Relaxed point defects in Ge4Se9 (Pca21)

Each is one defect in a periodic cell, named by the atoms that it adds and removes. Nearby atoms may have rearranged, and its site needn't be the most stable one. Unless it was free, the lattice is the bulk crystal's, which may come from another functional.

One interstitial Ge atom (Ge33Se72, charge +4), loosely relaxed in r2SCAN+rVV10:
105
Lattice="0 7.0306 -12.0865 0 -7.0306 -12.0865 -17.8403 0 0" pbc="T T T"
Ge -14.344 -0.154 -21.677
Se -12.237 0.518 -20.65
Se -15.96 -1.561 -20.627
Se -3.987 -0.254 -20.454
Se -6.955 1.227 -20.15
Se -9.071 2.294 -20.169
Ge -11.814 -1.412 -19.076
Ge -3.051 1.464 -19.097
Ge -12.902 2.289 -18.963
Ge -4.179 -1.949 -18.82
Se -6.441 -2.423 -18.575
Se -15.21 2.319 -18.614
Se -0.783 1.098 -18.513
Ge -15.29 -2.28 -18.387
Se -9.642 -1.13 -18.302
Ge -0.938 -1.239 -18.185
Ge -9.619 1.271 -18.084
Ge -6.326 2.344 -18.132
Se -13.449 -1.178 -17.43
Se -4.311 1.616 -17.123
Se -11.614 2.017 -17.019
Se -2.805 -1.917 -16.909
Se -16.958 -1.813 -16.779
Se -7.969 1.79 -16.49
Se -5.753 -3.68 -14.38
Se -5.131 -0.287 -14.376
Se -13.983 0.267 -14.429
Se -5.778 3.326 -14.368
Se -14.636 3.668 -14.425
Se -14.695 -3.385 -14.308
Se -2.017 1.198 -14.157
Se -10.85 5.809 -14.181
Se -1.943 -5.849 -14.075
Se -17.657 -4.8 -14.102
Se -8.768 -2.279 -14.083
Se -10.899 -1.238 -14.123
Se -17.735 2.253 -14.144
Se -8.734 4.726 -14.091
Ge -14.931 5.595 -13.112
Ge -5.898 -5.62 -13.031
Ge -14.858 -1.396 -12.987
Ge -5.952 1.425 -12.962
Ge -13.67 -4.957 -12.887
Ge -13.829 2.047 -12.869
Ge -4.876 4.932 -12.861
Ge -4.9 -2.08 -12.834
Se -17.129 -1.24 -12.412
Se -8.141 -5.82 -12.311
Se -11.437 -4.693 -12.294
Se -2.607 -2.318 -12.297
Se -2.602 4.65 -12.3
Se -17.126 5.762 -12.281
Se -8.185 1.201 -12.248
Se -11.554 2.336 -12.219
Ge -11.335 4.71 -12.155
Ge -17.226 -5.935 -12.065
Ge -2.606 -4.688 -12.082
Ge -11.498 -2.271 -12.073
Ge -17.165 1.136 -12.118
Ge -2.618 2.265 -12.111
Ge -8.125 5.883 -12.07
Ge -8.172 -1.171 -12.048
Se -4.59 -5.473 -11.085
Se -13.564 -1.662 -11.051
Se -13.61 5.116 -11.133
Se -4.597 1.55 -11.046
Se -15.223 1.911 -10.979
Se -6.272 -2.028 -10.915
Se -6.248 5.012 -10.933
Se -15.138 -5.16 -10.824
Se -9.869 -1.679 -10.463
Se -0.981 1.621 -10.503
Se -9.82 5.346 -10.469
Se -0.943 -5.269 -10.445
Se -3.174 -3.645 -8.385
Se -11.988 -3.2 -8.398
Se -12.594 0.399 -8.439
Se -12.053 3.79 -8.416
Se -3.756 -0.219 -8.31
Se -15.936 -1.144 -8.164
Se -3.018 3.431 -8.24
Se -0.903 4.538 -8.196
Se -0.216 -2.206 -8.146
Se -8.965 2.207 -8.071
Se -6.867 1.11 -8.05
Ge -11.864 -1.295 -6.97
Ge -12.861 2.144 -6.873
Ge -4.042 -2.07 -6.815
Ge -2.878 1.383 -6.817
Se -15.155 2.397 -6.371
Se -6.333 -2.309 -6.33
Ge -15.279 -2.294 -6.204
Se -9.687 -1.151 -6.104
Se -0.658 1.171 -6.122
Ge -0.746 -1.232 -6.025
Ge -9.59 1.23 -5.984
Ge -6.294 2.242 -6.033
Se -13.307 -1.55 -5.127
Se -4.259 1.686 -4.956
Se -2.666 -2.038 -4.897
Se -11.525 2.161 -4.94
Se -16.893 -1.918 -4.51
Se -7.928 1.729 -4.382
Se -5.086 -0.319 -2.341
Se -13.976 0.275 -2.32

One interstitial Ge atom (Ge33Se72, charge -2), loosely relaxed in r2SCAN+rVV10:
105
Lattice="0 7.0306 -12.0865 0 -7.0306 -12.0865 -17.8403 0 0" pbc="T T T"
Se -4.013 -0.342 -20.505
Se -12.575 0.366 -20.516
Se -0.186 -2.066 -20.176
Se -6.988 1.21 -20.181
Se -15.846 -1.137 -20.139
Ge -15.588 2.412 -19.212
Ge -11.879 -1.323 -19.068
Ge -4.055 -2.098 -18.958
Ge -2.869 1.249 -19.027
Ge -13.094 2.192 -18.984
Se -6.306 -2.396 -18.285
Se -9.666 -1.101 -18.28
Ge -15.218 -2.321 -18.16
Ge -6.331 2.326 -18.183
Ge -9.71 1.29 -18.129
Ge -0.68 -1.118 -18.034
Se -0.471 1.26 -17.954
Se -13.231 -1.541 -17.152
Se -4.382 1.544 -17.17
Se -11.642 2.083 -17.052
Se -2.671 -1.987 -17.034
Se -15.94 1.517 -17.033
Se -8.025 1.873 -16.567
Se -16.938 -2.072 -16.543
Se -5.12 -0.376 -14.501
Se -5.737 -3.765 -14.448
Se -14.647 -3.291 -14.36
Se -14.026 0.303 -14.372
Se -5.74 3.284 -14.423
Se -14.743 3.728 -14.44
Se -8.778 4.704 -14.166
Se -10.891 5.787 -14.192
Se -1.952 -5.852 -14.106
Se -17.676 -4.782 -14.098
Se -8.807 -2.347 -14.147
Se -10.926 -1.276 -14.116
Se -1.983 1.176 -14.098
Se -17.72 2.266 -14.063
Ge -5.897 -5.682 -13.063
Ge -5.924 1.34 -13.082
Ge -14.85 5.646 -13.046
Ge -4.896 -2.143 -12.924
Ge -14.832 -1.394 -12.943
Ge -13.856 2.151 -12.894
Ge -4.895 4.867 -12.869
Ge -13.82 -4.933 -12.847
Se -8.153 -5.883 -12.4
Se -2.612 -2.371 -12.371
Se -8.175 1.135 -12.404
Se -11.536 -4.718 -12.271
Se -11.568 2.376 -12.338
Se -2.623 4.618 -12.295
Se -17.082 5.843 -12.286
Se -17.078 -1.185 -12.243
Ge -2.586 -4.749 -12.091
Ge -11.522 -2.331 -12.06
Ge -8.194 -1.236 -12.123
Ge -2.621 2.233 -12.067
Ge -11.524 4.757 -12.138
Ge -8.188 5.808 -12.129
Ge -17.105 -5.847 -12.035
Ge -17.126 1.194 -12.014
Se -4.609 -5.492 -11.111
Se -4.644 1.458 -11.115
Se -13.499 5.561 -11.125
Se -6.274 -2.068 -11.006
Se -13.517 -1.602 -11.013
Se -6.285 4.995 -10.967
Se -15.184 -5.018 -10.915
Se -15.198 2.076 -10.946
Se -0.934 -5.263 -10.455
Se -9.83 -1.748 -10.492
Se -9.863 5.318 -10.531
Se -0.978 1.694 -10.429
Se -12.567 0.386 -8.474
Se -3.192 -3.841 -8.387
Se -11.945 -3.292 -8.409
Se -3.686 -0.377 -8.4
Se -3.251 3.296 -8.393
Se -12.005 3.78 -8.365
Se -0.091 -2.002 -8.177
Se -15.876 -0.823 -8.22
Se -9.096 -4.703 -8.112
Se -6.909 1.213 -8.094
Se -9.015 2.303 -8.08
Ge -11.888 -1.382 -7.036
Ge -2.99 1.398 -7.008
Ge -3.935 -2.198 -6.884
Ge -12.864 2.125 -6.896
Se -15.152 2.339 -6.387
Se -6.236 -2.321 -6.344
Ge -15.28 -2.225 -6.308
Se -9.639 -1.175 -6.312
Se -0.789 1.301 -6.198
Ge -9.622 1.18 -6.054
Ge -0.666 -1.078 -6.048
Ge -6.305 2.259 -6.043
Se -13.287 -1.407 -5.18
Se -4.311 1.47 -5.069
Se -2.526 -2.097 -4.98
Se -11.514 2.082 -4.952
Se -16.751 -1.4 -4.539
Se -7.952 1.658 -4.44
Se -5.073 -0.388 -2.357
Se -14.061 0.357 -2.362

One interstitial Ge atom (Ge33Se72, charge -4), loosely relaxed in r2SCAN+rVV10:
105
Lattice="0 7.0306 -12.0865 0 -7.0306 -12.0865 -17.8403 0 0" pbc="T T T"
Se -15.347 -1.213 -20.465
Se -3.819 -0.577 -20.212
Se -6.917 1.16 -20.001
Se -12.403 0.752 -19.949
Se -9.037 2.213 -19.777
Se -0.729 -2.712 -19.448
Ge -2.925 1.186 -19.018
Ge -16.26 -2.668 -18.918
Ge -11.652 -1.246 -18.874
Ge -3.729 -2.48 -18.478
Ge -14.511 -0.009 -18.457
Se -0.638 1.122 -18.425
Se -9.391 -1.277 -18.253
Ge -12.536 2.807 -18.309
Se -6.234 -2.392 -18.126
Se -15.133 2.64 -18.121
Ge -6.164 2.209 -18.007
Ge -9.515 1.049 -17.704
Ge -0.778 -1.123 -17.613
Se -13.178 -1.769 -17.197
Se -4.128 1.569 -17.024
Se -16.442 -1.576 -16.76
Se -11.248 1.636 -16.303
Se -7.676 1.576 -16.315
Se -2.46 -1.534 -16.135
Se -14.004 0.342 -14.605
Se -14.662 3.798 -14.565
Se -14.716 -3.313 -14.461
Se -5.163 -0.428 -14.473
Se -5.665 -3.81 -14.433
Se -5.728 3.275 -14.369
Se -8.812 -2.329 -14.168
Se -10.942 -1.287 -14.151
Se -17.83 2.31 -14.169
Se -8.765 4.686 -14.206
Se -2.029 -5.786 -14.134
Se -17.765 -4.692 -14.113
Se -2.092 1.218 -14.057
Ge -14.852 -1.328 -13.138
Ge -13.852 2.141 -13.065
Ge -14.839 5.666 -13.118
Ge -5.898 -5.7 -13.037
Ge -5.936 1.301 -13.034
Ge -13.859 -4.886 -12.915
Ge -4.907 -2.166 -12.886
Ge -4.899 4.872 -12.831
Se -17.141 -1.139 -12.543
Se -17.107 5.834 -12.475
Se -8.176 -5.865 -12.438
Se -8.211 1.133 -12.384
Se -11.591 2.375 -12.39
Se -11.59 -4.726 -12.293
Se -2.666 -2.416 -12.158
Se -2.645 4.701 -12.179
Ge -11.545 4.753 -12.229
Ge -8.203 5.827 -12.181
Ge -17.144 -5.868 -12.124
Ge -2.64 -4.802 -12.05
Ge -11.556 -2.336 -12.097
Ge -8.25 -1.235 -12.118
Ge -17.184 1.21 -12.149
Ge -2.647 2.305 -12.001
Se -13.506 5.556 -11.184
Se -4.611 -5.66 -11.067
Se -13.602 -1.591 -11.146
Se -15.209 2.034 -11.129
Se -15.229 -5.06 -10.992
Se -6.325 -2.08 -11.005
Se -4.697 1.571 -11.041
Se -6.342 5.012 -10.962
Se -9.903 5.342 -10.616
Se -0.969 -5.44 -10.491
Se -9.885 -1.795 -10.496
Se -0.934 1.712 -10.457
Se -12.293 -3.024 -8.676
Se -12.528 0.727 -8.73
Se -3.605 3.059 -8.66
Se -3.825 -0.597 -8.49
Se -11.938 4.063 -8.422
Se -3.184 -3.921 -8.313
Se -16.004 -1.175 -8.308
Se -0.195 -2.376 -8.103
Se -6.964 1.294 -8.106
Se -9.037 2.423 -8.118
Ge -11.988 -1.138 -7.405
Ge -3.162 1.304 -7.257
Ge -12.925 2.39 -7.065
Ge -3.988 -2.256 -6.821
Se -9.759 -1.1 -6.556
Se -15.271 2.203 -6.642
Se -0.9 1.184 -6.511
Se -6.251 -2.438 -6.18
Ge -15.276 -2.045 -6.199
Ge -9.688 1.235 -6.15
Ge -0.769 -1.146 -6.127
Ge -6.365 2.316 -6.028
Se -13.292 -1.016 -5.422
Se -4.347 1.373 -5.2
Se -11.576 2.21 -5.101
Se -2.576 -2.099 -4.93
Se -16.845 -1.255 -4.562
Se -8.031 1.553 -4.484
Se -14.059 0.386 -2.42
Se -5.118 -0.412 -2.348
Se -10.874 -1.259 -2.191

One interstitial Ge atom (Ge33Se72, charge +1, atomic moments summing to 0.7 μB), loosely relaxed in r2SCAN+rVV10:
105
Lattice="0 7.0306 -12.0865 0 -7.0306 -12.0865 -17.8403 0 0" pbc="T T T"
Se -3.732 -0.44 -20.57
Se -12.701 0.432 -20.474
Se -0.12 -2.111 -20.225
Se -6.949 1.19 -20.217
Se -15.861 -0.968 -20.141
Se -9.047 2.288 -20.138
Ge -16.879 1.848 -19.91
Ge -3.089 1.33 -19.177
Ge -11.897 -1.313 -19.127
Ge -4.01 -2.184 -18.967
Ge -12.9 2.225 -18.823
Se -6.277 -2.385 -18.392
Se -9.654 -1.2 -18.427
Se -0.859 1.183 -18.189
Ge -6.322 2.23 -18.179
Ge -15.2 -2.163 -18.117
Ge -0.715 -1.273 -18.088
Ge -9.61 1.161 -18.097
Se -15.493 2.301 -17.891
Se -13.198 -1.438 -17.15
Se -4.304 1.449 -17.196
Se -2.64 -2.078 -17.019
Se -11.43 2.007 -16.896
Se -16.866 -1.634 -16.499
Se -7.888 1.615 -16.528
Se -5.71 -3.765 -14.453
Se -14.64 -3.254 -14.412
Se -5.108 -0.382 -14.446
Se -14.023 0.382 -14.424
Se -5.721 3.253 -14.447
Se -14.662 3.758 -14.388
Se -1.95 1.2 -14.159
Se -8.788 4.697 -14.162
Se -10.885 5.796 -14.176
Se -17.709 -4.734 -14.133
Se -8.776 -2.307 -14.14
Se -10.885 -1.228 -14.129
Se -17.689 2.3 -14.142
Ge -5.933 -5.691 -13.094
Ge -14.816 -1.345 -13.017
Ge -5.915 1.349 -13.048
Ge -14.819 5.693 -13.034
Ge -13.805 -4.881 -12.893
Ge -4.894 -2.164 -12.894
Ge -13.8 2.152 -12.856
Ge -4.889 4.873 -12.918
Se -8.174 -5.883 -12.403
Se -2.606 4.661 -12.353
Se -11.542 -4.676 -12.278
Se -2.61 -2.403 -12.328
Se -17.062 -1.152 -12.315
Se -8.15 1.155 -12.334
Se -11.533 2.385 -12.27
Se -17.065 5.864 -12.325
Ge -2.637 -4.781 -12.16
Ge -17.112 -5.832 -12.101
Ge -11.494 -2.289 -12.086
Ge -8.184 -1.22 -12.096
Ge -17.093 1.222 -12.094
Ge -2.59 2.28 -12.134
Ge -11.505 4.773 -12.118
Ge -8.186 5.808 -12.135
Se -4.617 -5.567 -11.15
Se -13.495 -1.505 -11.089
Se -4.582 1.511 -11.122
Se -13.48 5.606 -11.116
Se -15.218 -4.948 -10.982
Se -6.272 -2.091 -10.987
Se -15.199 2.08 -10.955
Se -6.278 4.956 -11.011
Se -0.999 -5.396 -10.53
Se -9.84 -1.731 -10.477
Se -0.941 1.727 -10.511
Se -9.852 5.343 -10.515
Se -3.838 -0.423 -8.483
Se -3.178 -3.766 -8.426
Se -11.976 -3.253 -8.414
Se -12.82 0.368 -8.362
Se -3.115 3.272 -8.417
Se -12.102 3.781 -8.399
Se -15.8 -1.494 -8.092
Se -7.009 1.203 -8.137
Se -9.103 2.313 -8.104
Se -0.116 -2.498 -8.033
Ge -3.04 1.309 -7.09
Ge -11.922 -1.364 -7.024
Ge -4.062 -2.163 -6.884
Ge -12.946 2.196 -6.853
Se -0.771 1.059 -6.482
Se -15.251 2.516 -6.39
Se -6.321 -2.413 -6.295
Se -9.715 -1.115 -6.231
Ge -6.339 2.254 -6.112
Ge -0.746 -1.261 -6.007
Ge -9.683 1.252 -6.038
Ge -15.304 -2.311 -5.914
Se -4.322 1.467 -5.131
Se -2.672 -2.109 -4.958
Se -13.213 -1.683 -5.047
Se -11.604 2.101 -4.916
Se -7.979 1.76 -4.466
Se -16.911 -1.505 -4.37
Se -5.113 -0.387 -2.401
Se -14.058 0.384 -2.38
Se -1.965 1.191 -2.098

One interstitial Ge atom (Ge33Se72, charge +3, atomic moments summing to 0.7 μB), relaxed in r2SCAN+rVV10:
105
Lattice="0 7.0306 -12.0865 0 -7.0306 -12.0865 -17.8403 0 0" pbc="T T T"
Ge -14.643 0.193 -21.536
Se -12.215 0.528 -20.686
Se -16.073 -2.071 -20.452
Se -3.869 -0.381 -20.488
Se -6.876 1.123 -20.178
Se -8.98 2.202 -20.171
Ge -11.958 -1.365 -19.103
Ge -3.008 1.365 -19.123
Ge -12.804 2.254 -19.042
Ge -4.126 -2.103 -18.868
Se -15.136 2.255 -18.716
Se -0.733 1.06 -18.529
Se -6.381 -2.426 -18.332
Se -9.758 -1.226 -18.309
Ge -15.358 -2.498 -18.197
Ge -0.855 -1.284 -18.174
Ge -9.597 1.162 -18.107
Ge -6.284 2.222 -18.134
Se -13.597 -1.107 -17.433
Se -4.259 1.514 -17.143
Se -11.559 2.031 -17.062
Se -2.734 -2.015 -16.963
Se -17.002 -1.874 -16.633
Se -7.918 1.591 -16.513
Se -14.59 -3.166 -14.48
Se -5.728 -3.72 -14.386
Se -5.116 -0.31 -14.426
Se -13.999 0.457 -14.444
Se -5.761 3.333 -14.395
Se -14.681 3.811 -14.372
Se -17.692 -4.737 -14.155
Se -8.752 -2.274 -14.168
Se -10.855 -1.177 -14.211
Se -1.948 -5.835 -14.077
Se -1.999 1.211 -14.134
Se -17.741 2.306 -14.101
Se -8.779 4.774 -14.053
Ge -14.809 -1.273 -13.055
Ge -5.887 -5.628 -12.993
Ge -13.704 -4.791 -13.021
Ge -5.942 1.409 -13.024
Ge -14.908 5.735 -13.041
Ge -4.886 -2.088 -12.87
Ge -13.85 2.193 -12.835
Ge -4.873 4.904 -12.84
Se -11.467 -4.612 -12.386
Se -17.067 -1.174 -12.406
Se -2.593 -2.305 -12.342
Se -8.187 1.2 -12.347
Se -2.597 4.641 -12.269
Se -8.123 -5.821 -12.244
Ge -11.472 -2.201 -12.162
Se -11.593 2.436 -12.154
Ge -17.146 -5.721 -12.072
Ge -2.595 -4.671 -12.089
Ge -8.162 -1.169 -12.126
Ge -17.153 1.193 -12.079
Ge -2.626 2.257 -12.084
Se -17.059 5.958 -12.097
Ge -11.412 4.806 -12.045
Ge -8.141 5.878 -12.017
Se -4.565 -5.453 -11.06
Se -13.478 -1.463 -11.132
Se -4.626 1.514 -11.08
Se -13.615 5.41 -11.062
Se -15.135 -4.729 -11.044
Se -6.277 -2.021 -10.967
Se -15.236 2.014 -10.937
Se -6.252 4.975 -10.92
Se -0.913 -5.168 -10.452
Se -9.839 -1.692 -10.532
Se -0.995 1.606 -10.466
Se -9.816 5.337 -10.398
Se -3.185 -3.726 -8.382
Se -11.955 -3.16 -8.44
Se -12.581 0.416 -8.382
Se -12.284 3.786 -8.373
Se -15.971 -1.225 -8.268
Se -3.861 -0.329 -8.349
Se -3.196 3.285 -8.292
Se -0.243 -2.311 -8.234
Se -0.597 4.493 -8.168
Se -6.885 1.147 -8.024
Se -8.991 2.22 -8.004
Ge -11.864 -1.314 -6.951
Ge -2.965 1.325 -6.912
Ge -4.069 -2.147 -6.821
Ge -12.872 2.112 -6.762
Ge -15.284 -2.354 -6.306
Se -6.346 -2.431 -6.289
Se -0.701 1.094 -6.293
Ge -0.762 -1.294 -6.126
Se -9.707 -1.163 -6.035
Se -15.096 2.186 -5.951
Ge -6.278 2.221 -5.98
Ge -9.584 1.213 -5.933
Se -13.358 -1.589 -5.159
Se -4.25 1.543 -4.969
Se -2.655 -2.076 -4.937
Se -11.484 2.193 -4.874
Se -16.911 -2.001 -4.623
Se -7.901 1.654 -4.341
Se -14.068 0.388 -2.366
Se -5.076 -0.331 -2.296
Se -10.883 -1.16 -2.004

One interstitial Ge atom (Ge33Se72, charge -1, atomic moments summing to 0.6 μB), loosely relaxed in r2SCAN+rVV10:
105
Lattice="0 7.0306 -12.0865 0 -7.0306 -12.0865 -17.8403 0 0" pbc="T T T"
Se -3.834 -0.377 -20.501
Se -12.524 0.346 -20.548
Se -15.889 -1.261 -20.222
Se -6.944 1.227 -20.159
Se -9.068 2.302 -20.173
Ge -11.882 -1.354 -19.07
Ge -3.021 1.324 -19.065
Ge -15.447 2.53 -19.136
Ge -13.009 2.148 -19.033
Ge -4.062 -2.139 -18.935
Se -6.334 -2.366 -18.354
Se -9.667 -1.144 -18.263
Se -0.787 1.13 -18.254
Ge -15.241 -2.325 -18.184
Ge -0.739 -1.263 -18.152
Ge -9.697 1.241 -18.118
Ge -6.342 2.315 -18.14
Se -13.262 -1.518 -17.176
Se -15.882 1.549 -17.085
Se -4.357 1.509 -17.14
Se -11.631 2.07 -17.06
Se -2.671 -2.092 -17.037
Se -16.963 -1.973 -16.572
Se -8.016 1.811 -16.533
Se -5.727 -3.776 -14.415
Se -14.658 -3.268 -14.394
Se -5.133 -0.389 -14.445
Se -13.995 0.329 -14.393
Se -5.737 3.259 -14.402
Se -14.699 3.74 -14.433
Se -8.774 4.726 -14.154
Se -10.884 5.808 -14.172
Se -1.954 -5.835 -14.125
Se -17.685 -4.753 -14.118
Se -8.79 -2.314 -14.143
Se -10.9 -1.23 -14.138
Se -1.968 1.199 -14.09
Se -17.715 2.307 -14.049
Ge -5.904 -5.693 -13.036
Ge -14.837 -1.369 -12.983
Ge -5.926 1.335 -13.033
Ge -14.84 5.657 -13.046
Ge -13.821 -4.905 -12.884
Ge -4.899 -2.16 -12.88
Ge -13.836 2.155 -12.883
Ge -4.891 4.865 -12.864
Se -8.148 -5.878 -12.335
Se -11.535 -4.682 -12.333
Se -2.616 -2.376 -12.322
Se -17.087 -1.163 -12.307
Se -8.168 1.146 -12.328
Se -11.551 2.378 -12.329
Se -2.619 4.634 -12.276
Se -17.073 5.86 -12.304
Ge -17.102 -5.829 -12.06
Ge -2.584 -4.76 -12.097
Ge -11.521 -2.3 -12.096
Ge -8.191 -1.228 -12.102
Ge -2.609 2.245 -12.055
Ge -11.516 4.757 -12.129
Ge -8.187 5.808 -12.106
Ge -17.118 1.209 -12.019
Se -4.586 -5.534 -11.101
Se -13.515 -1.562 -11.053
Se -4.624 1.471 -11.087
Se -13.501 5.549 -11.121
Se -15.185 -4.981 -10.953
Se -6.286 -2.09 -10.973
Se -6.288 4.957 -10.964
Se -15.184 2.063 -10.942
Se -0.933 -5.286 -10.469
Se -9.847 -1.746 -10.497
Se -9.859 5.305 -10.512
Se -0.971 1.676 -10.423
Se -3.157 -3.775 -8.354
Se -11.904 -3.29 -8.416
Se -3.722 -0.376 -8.399
Se -12.574 0.382 -8.442
Se -3.249 3.285 -8.399
Se -12.037 3.757 -8.365
Se -0.086 -2.016 -8.167
Se -15.921 -0.759 -8.226
Se -6.929 1.229 -8.114
Se -9.043 2.303 -8.094
Se -0.172 4.72 -8.144
Ge -11.852 -1.386 -7.022
Ge -3.004 1.393 -6.996
Ge -12.878 2.121 -6.859
Ge -3.963 -2.141 -6.824
Se -6.251 -2.333 -6.263
Ge -15.266 -2.107 -6.312
Se -9.615 -1.163 -6.277
Se -15.164 2.327 -6.306
Se -0.795 1.299 -6.21
Ge -6.326 2.28 -6.071
Ge -0.672 -1.078 -6.037
Ge -9.626 1.2 -6.048
Se -13.259 -1.41 -5.165
Se -4.349 1.477 -5.072
Se -2.553 -2.037 -4.934
Se -11.512 2.09 -4.93
Se -16.76 -1.414 -4.527
Se -7.959 1.718 -4.445
Se -14.053 0.357 -2.37
Se -5.105 -0.395 -2.35

One interstitial Se atom (Ge32Se73, charge +2), loosely relaxed in r2SCAN+rVV10:
105
Lattice="0 7.0306 -12.0865 0 -7.0306 -12.0865 -17.8403 0 0" pbc="T T T"
Se -12.905 0.342 -20.594
Se -3.839 -0.491 -20.329
Se -7.036 1.256 -20.16
Se -0.253 -2.267 -20.097
Se -16.016 -1.13 -20.142
Ge -11.988 -1.326 -19.14
Ge -12.993 2.16 -19.102
Ge -3.109 1.217 -18.883
Ge -4.081 -2.315 -18.826
Se -9.746 -1.093 -18.465
Se -15.352 2.684 -18.353
Se -6.329 -2.523 -18.173
Ge -9.754 1.277 -18.204
Ge -15.308 -2.224 -18.135
Ge -6.44 2.323 -18.114
Ge -0.848 -1.383 -17.954
Se -1.005 0.973 -17.836
Se -13.275 -1.488 -17.188
Se -11.74 2.079 -17.117
Se -4.509 1.49 -17.035
Se -2.7 -2.427 -16.915
Se -8.176 1.88 -16.542
Se -16.918 -1.809 -16.446
Se -14.632 -3.278 -14.486
Se -14.066 0.404 -14.531
Se -5.597 -3.852 -14.39
Se -5.112 -0.437 -14.419
Se -5.744 3.249 -14.357
Se -14.706 3.764 -14.444
Se -10.8 -1.212 -14.252
Se -8.712 -2.314 -14.172
Se -17.672 -4.678 -14.066
Se -1.991 1.186 -14.149
Se -17.737 2.301 -14.142
Se -8.723 4.751 -14.101
Se -1.912 -5.81 -14.013
Ge -14.824 -1.345 -13.13
Ge -14.818 5.686 -13.064
Ge -5.844 -5.719 -12.958
Ge -13.741 -4.883 -12.982
Ge -5.902 1.304 -13.018
Ge -13.804 2.15 -12.939
Ge -4.884 -2.193 -12.841
Ge -4.885 4.829 -12.802
Se -11.467 -4.652 -12.433
Se -17.053 -1.169 -12.371
Se -11.517 2.367 -12.412
Se -8.134 1.125 -12.29
Se -17.05 5.904 -12.337
Se -8.084 -5.871 -12.232
Se -2.6 -2.353 -12.186
Ge -11.47 -2.266 -12.23
Se -2.607 4.599 -12.244
Ge -17.008 -5.793 -12.067
Ge -8.161 -1.244 -12.105
Ge -17.099 1.207 -12.119
Ge -2.588 2.216 -12.088
Ge -11.482 4.745 -12.144
Ge -2.572 -4.719 -12.007
Ge -8.153 5.813 -12.035
Se -13.444 -1.431 -11.238
Se -4.574 1.418 -11.086
Se -13.496 5.489 -11.145
Se -4.526 -5.586 -11.007
Se -15.061 -4.939 -11.022
Se -6.3 -2.161 -10.958
Se -15.188 2.082 -11.018
Se -6.268 4.929 -10.894
Se -9.886 -1.719 -10.551
Se -0.912 1.671 -10.487
Se -9.876 5.305 -10.483
Se -0.861 -5.404 -10.407
Se -12.161 -3.254 -8.515
Se -3.622 -0.598 -8.536
Se -12.861 0.352 -8.369
Se -3.32 3.191 -8.404
Se -12.117 3.75 -8.402
Se -3.175 -3.978 -8.295
Se -17.644 -2.074 -8.28
Se -9.133 -4.684 -8.161
Se -16.923 -4.34 -8.243
Se -15.421 -0.867 -8.181
Se -7.023 1.197 -8.14
Se -9.088 2.344 -8.09
Ge -11.857 -1.398 -7.063
Ge -3.091 1.225 -7.131
Ge -3.97 -2.261 -6.879
Ge -12.987 2.213 -6.817
Se -9.621 -1.152 -6.475
Se -0.784 1.123 -6.535
Se -15.274 2.428 -6.328
Se -6.224 -2.328 -6.183
Ge -9.675 1.216 -6.067
Ge -15.116 -1.87 -6.038
Ge -0.682 -1.168 -6.033
Ge -6.365 2.123 -6.049
Se -4.374 1.171 -5.164
Se -2.488 -2.217 -4.987
Se -13.059 -1.541 -5.034
Se -11.59 2.04 -4.924
Se -16.778 -1.394 -4.458
Se -8.009 1.561 -4.425
Se -14.01 0.347 -2.417
Se -5.075 -0.423 -2.275
Se -10.824 -1.177 -2.058
